Relaxed structures from a DFT study of Ti(C2H4)Br3 adsorbed on Al-terminated γ-TiAl(110)

They can include metastable forms and reference structures, such as a clean host or a free molecule. Learned potentials proposed many of the starting structures, and made any amorphous part.

A slab (Al48Br3C2H4Ti37), relaxed in rev-vdW-DF2 with the first 48 atoms held:
94
Lattice="12.1905 0 0 -4.0635 11.2331 0 0 0 25" pbc="T T F"
Al 0 1.404 6
Al 4.064 1.404 6
Al 8.127 1.404 6
Al 0 4.212 6
Al 4.064 4.212 6
Al 8.127 4.212 6
Al 0 7.021 6
Al 4.064 7.021 6
Al 8.127 7.021 6
Al 0 9.829 6
Al 4.064 9.829 6
Al 8.127 9.829 6
Ti 2.032 0 7.404
Ti 6.095 0 7.404
Ti 10.159 0 7.404
Ti 2.032 2.808 7.404
Ti 6.095 2.808 7.404
Ti 10.159 2.808 7.404
Ti -2.032 5.617 7.404
Ti 2.032 5.617 7.404
Ti 6.095 5.617 7.404
Ti -2.032 8.425 7.404
Ti 2.032 8.425 7.404
Ti 6.095 8.425 7.404
Al 0 1.404 8.808
Al 4.064 1.404 8.808
Al 8.127 1.404 8.808
Al 0 4.212 8.808
Al 4.064 4.212 8.808
Al 8.127 4.212 8.808
Al 0 7.021 8.808
Al 4.064 7.021 8.808
Al 8.127 7.021 8.808
Al 0 9.829 8.808
Al 4.064 9.829 8.808
Al 8.127 9.829 8.808
Ti 2.032 0 10.212
Ti 6.095 0 10.212
Ti 10.159 0 10.212
Ti 2.032 2.808 10.212
Ti 6.095 2.808 10.212
Ti 10.159 2.808 10.212
Ti -2.032 5.617 10.212
Ti 2.032 5.617 10.212
Ti 6.095 5.617 10.212
Ti -2.032 8.425 10.212
Ti 2.032 8.425 10.212
Ti 6.095 8.425 10.212
Al 4.065 1.41 11.628
Al 8.122 1.412 11.607
Al 0.005 4.216 11.634
Al 4.064 4.214 11.625
Al 8.122 4.22 11.621
Al 0.012 7.008 11.625
Al 4.069 7.032 11.641
Al 8.12 7.037 11.637
Al 0.011 9.836 11.618
Al 4.058 9.818 11.622
Al 8.121 9.814 11.633
Al -0.007 1.393 11.656
Ti 6.102 0.004 13.041
Ti 2.026 2.815 13.047
Ti 6.094 2.823 13.03
Ti 10.154 2.819 13.016
Ti 10.146 5.632 13.039
Ti -1.946 8.42 13.031
Ti 2 8.422 13.035
Ti -2.002 11.214 13.013
Ti 6.046 11.206 12.991
Ti 2.077 5.629 13.062
Ti 6.085 5.644 13.052
Ti 6.058 8.436 13.178
Al 8.142 1.431 14.318
Al 0 4.23 14.344
Al 4.061 4.197 14.349
Al 8.127 4.208 14.335
Al 4.052 1.402 14.356
Al 0.016 7.007 14.382
Al 8.191 7.006 14.442
Al 0.012 9.838 14.382
Al 8.179 9.778 14.431
Al 3.981 9.853 14.441
Al 0.033 1.427 14.539
Al 4.026 7.032 14.538
Ti 6.224 8.638 15.922
C 11.867 0.555 16.364
C 7.89 10.261 16.472
H 10.849 0.902 16.602
H -3.271 9.941 16.72
Br 4.529 10.352 16.888
Br 4.486 6.88 16.979
Br 8.005 7.043 16.952
H 0.38 1.04 17.064
H 7.303 9.891 17.349

A slab (Al48Br3C2H4Ti37), relaxed in rev-vdW-DF2 with the first 48 atoms held:
94
Lattice="12.1905 0 0 -4.0635 11.2331 0 0 0 25" pbc="T T F"
Al 0 1.404 6
Al 4.064 1.404 6
Al 8.127 1.404 6
Al 0 4.212 6
Al 4.064 4.212 6
Al 8.127 4.212 6
Al 0 7.021 6
Al 4.064 7.021 6
Al 8.127 7.021 6
Al 0 9.829 6
Al 4.064 9.829 6
Al 8.127 9.829 6
Ti 2.032 0 7.404
Ti 6.095 0 7.404
Ti 10.159 0 7.404
Ti 2.032 2.808 7.404
Ti 6.095 2.808 7.404
Ti 10.159 2.808 7.404
Ti -2.032 5.617 7.404
Ti 2.032 5.617 7.404
Ti 6.095 5.617 7.404
Ti -2.032 8.425 7.404
Ti 2.032 8.425 7.404
Ti 6.095 8.425 7.404
Al 0 1.404 8.808
Al 4.064 1.404 8.808
Al 8.127 1.404 8.808
Al 0 4.212 8.808
Al 4.064 4.212 8.808
Al 8.127 4.212 8.808
Al 0 7.021 8.808
Al 4.064 7.021 8.808
Al 8.127 7.021 8.808
Al 0 9.829 8.808
Al 4.064 9.829 8.808
Al 8.127 9.829 8.808
Ti 2.032 0 10.212
Ti 6.095 0 10.212
Ti 10.159 0 10.212
Ti 2.032 2.808 10.212
Ti 6.095 2.808 10.212
Ti 10.159 2.808 10.212
Ti -2.032 5.617 10.212
Ti 2.032 5.617 10.212
Ti 6.095 5.617 10.212
Ti -2.032 8.425 10.212
Ti 2.032 8.425 10.212
Ti 6.095 8.425 10.212
Al 0.003 1.409 11.631
Al 8.117 1.395 11.642
Al 0.003 4.207 11.631
Al 4.068 4.209 11.623
Al 8.12 4.213 11.62
Al 0.003 7.017 11.615
Al 4.063 7.028 11.625
Al 8.124 7.024 11.637
Al 0.007 9.844 11.633
Al 8.127 9.819 11.633
Al 4.067 1.395 11.652
Al 4.057 9.849 11.654
Ti 2.001 0.003 13.031
Ti 10.156 2.796 13.043
Ti -2.031 5.614 13.035
Ti 2.031 5.621 13.02
Ti 6.096 5.616 13.037
Ti -2.006 8.432 13.039
Ti 2.033 8.452 13.03
Ti 2.056 2.798 13.055
Ti 6.063 2.783 13.07
Ti 6.064 8.442 13.069
Ti 6.144 11.225 13.055
Ti 6.056 0.023 13.18
Al 0.007 4.202 14.35
Al 4.056 4.239 14.333
Al 8.131 4.235 14.325
Al 0.013 7 14.325
Al 4.048 7.017 14.343
Al 0.016 1.41 14.391
Al 8.187 1.39 14.443
Al 8.131 7.035 14.353
Al 8.144 9.82 14.387
Al -0.047 9.818 14.471
Al 4.079 9.837 14.54
Al 4.007 1.419 14.617
Ti 5.912 0.225 16.125
C 4.051 1.498 16.843
Br 7.803 2.002 16.807
H 3.953 2.59 16.76
H 3.062 1.02 16.909
Br 0.154 9.445 16.884
Br 3.679 9.711 17.012
C 5.013 1.088 17.874
H 5.577 1.888 18.355
H 4.698 0.31 18.573

A slab (Al48Br3C2H4Ti37), relaxed in rev-vdW-DF2 with the first 48 atoms held:
94
Lattice="12.1905 0 0 -4.0635 11.2331 0 0 0 25" pbc="T T F"
Al 0 1.404 6
Al 4.064 1.404 6
Al 8.127 1.404 6
Al 0 4.212 6
Al 4.064 4.212 6
Al 8.127 4.212 6
Al 0 7.021 6
Al 4.064 7.021 6
Al 8.127 7.021 6
Al 0 9.829 6
Al 4.064 9.829 6
Al 8.127 9.829 6
Ti 2.032 0 7.404
Ti 6.095 0 7.404
Ti 10.159 0 7.404
Ti 2.032 2.808 7.404
Ti 6.095 2.808 7.404
Ti 10.159 2.808 7.404
Ti -2.032 5.617 7.404
Ti 2.032 5.617 7.404
Ti 6.095 5.617 7.404
Ti -2.032 8.425 7.404
Ti 2.032 8.425 7.404
Ti 6.095 8.425 7.404
Al 0 1.404 8.808
Al 4.064 1.404 8.808
Al 8.127 1.404 8.808
Al 0 4.212 8.808
Al 4.064 4.212 8.808
Al 8.127 4.212 8.808
Al 0 7.021 8.808
Al 4.064 7.021 8.808
Al 8.127 7.021 8.808
Al 0 9.829 8.808
Al 4.064 9.829 8.808
Al 8.127 9.829 8.808
Ti 2.032 0 10.212
Ti 6.095 0 10.212
Ti 10.159 0 10.212
Ti 2.032 2.808 10.212
Ti 6.095 2.808 10.212
Ti 10.159 2.808 10.212
Ti -2.032 5.617 10.212
Ti 2.032 5.617 10.212
Ti 6.095 5.617 10.212
Ti -2.032 8.425 10.212
Ti 2.032 8.425 10.212
Ti 6.095 8.425 10.212
Al -0.001 1.399 11.638
Al 4.068 1.409 11.615
Al 8.124 1.398 11.625
Al 0 4.21 11.627
Al 4.059 4.219 11.615
Al 8.13 4.215 11.631
Al 4.053 7.03 11.642
Al 8.132 7.016 11.629
Al 0.007 9.814 11.633
Al 8.128 9.841 11.632
Al 0 7.028 11.651
Al 4.055 9.807 11.653
Ti 2.049 2.816 13.034
Ti 6.096 2.812 13.023
Ti 10.141 2.796 13.038
Ti 6.1 5.635 13.038
Ti -2.062 8.421 13.028
Ti -2 11.227 13.04
Ti 2.036 11.204 13.028
Ti -2.009 5.617 13.056
Ti 1.989 5.643 13.069
Ti 6.149 8.434 13.054
Ti 6.056 11.216 13.071
Ti 1.987 8.4 13.177
Al 0.006 1.389 14.349
Al 4.08 1.421 14.327
Al 8.107 1.412 14.349
Al -0.009 4.172 14.335
Al 4.076 4.204 14.32
Al 8.124 4.223 14.354
Al 4.125 7.037 14.436
Al 8.145 7.016 14.389
Al 8.148 9.842 14.386
Al -0.046 9.837 14.47
Al 4.075 9.816 14.541
Al -0.066 7.002 14.614
Ti 1.844 8.186 16.119
H -0.177 5.851 16.747
Br 3.719 6.384 16.788
C -0.042 6.94 16.833
H -1.015 7.447 16.904
Br 0.172 10.215 16.884
Br 3.689 9.914 17.013
C 0.936 7.317 17.862
H 1.486 6.5 18.33
H 0.645 8.095 18.572

A slab (Al48Br3C2H4Ti37), relaxed in rev-vdW-DF2 with the first 48 atoms held:
94
Lattice="12.1905 0 0 -4.0635 11.2331 0 0 0 25" pbc="T T F"
Al 0 1.404 6
Al 4.064 1.404 6
Al 8.127 1.404 6
Al 0 4.212 6
Al 4.064 4.212 6
Al 8.127 4.212 6
Al 0 7.021 6
Al 4.064 7.021 6
Al 8.127 7.021 6
Al 0 9.829 6
Al 4.064 9.829 6
Al 8.127 9.829 6
Ti 2.032 0 7.404
Ti 6.095 0 7.404
Ti 10.159 0 7.404
Ti 2.032 2.808 7.404
Ti 6.095 2.808 7.404
Ti 10.159 2.808 7.404
Ti -2.032 5.617 7.404
Ti 2.032 5.617 7.404
Ti 6.095 5.617 7.404
Ti -2.032 8.425 7.404
Ti 2.032 8.425 7.404
Ti 6.095 8.425 7.404
Al 0 1.404 8.808
Al 4.064 1.404 8.808
Al 8.127 1.404 8.808
Al 0 4.212 8.808
Al 4.064 4.212 8.808
Al 8.127 4.212 8.808
Al 0 7.021 8.808
Al 4.064 7.021 8.808
Al 8.127 7.021 8.808
Al 0 9.829 8.808
Al 4.064 9.829 8.808
Al 8.127 9.829 8.808
Ti 2.032 0 10.212
Ti 6.095 0 10.212
Ti 10.159 0 10.212
Ti 2.032 2.808 10.212
Ti 6.095 2.808 10.212
Ti 10.159 2.808 10.212
Ti -2.032 5.617 10.212
Ti 2.032 5.617 10.212
Ti 6.095 5.617 10.212
Ti -2.032 8.425 10.212
Ti 2.032 8.425 10.212
Ti 6.095 8.425 10.212
Al 4.053 1.414 11.641
Al 8.132 1.399 11.629
Al 0.007 4.197 11.633
Al 8.128 4.223 11.633
Al 0.005 7.025 11.615
Al 4.061 7.015 11.625
Al 8.126 7.015 11.638
Al -0.004 9.835 11.615
Al 4.066 9.832 11.631
Al 8.128 9.826 11.626
Al 0.001 1.411 11.651
Al 4.055 4.191 11.653
Ti 6.098 0.018 13.037
Ti 10.128 2.804 13.029
Ti -2 5.609 13.041
Ti 2.037 5.586 13.028
Ti -2.015 8.431 13.034
Ti 2.033 8.427 13.023
Ti 6.078 8.413 13.039
Ti 1.991 0.025 13.068
Ti 10.183 0 13.057
Ti 6.147 2.817 13.053
Ti 6.055 5.599 13.072
Ti 1.99 2.782 13.176
Al 0.017 7.036 14.328
Al 4.044 7.029 14.35
Al 8.133 7.005 14.349
Al 0.012 9.819 14.321
Al 8.119 9.788 14.335
Al 4.125 1.419 14.436
Al 8.143 1.399 14.389
Al 8.147 4.224 14.386
Al 4.06 9.839 14.354
Al -0.044 4.219 14.471
Al 4.075 4.2 14.542
Al -0.063 1.385 14.612
Ti 1.846 2.569 16.123
H 12.04 0.218 16.741
Br 3.724 0.765 16.787
C -0.03 1.309 16.833
H 11.181 1.804 16.906
Br 0.168 4.587 16.888
Br 3.688 4.298 17.015
C 0.941 1.693 17.864
H 1.499 0.88 18.331
H 0.643 2.468 18.574
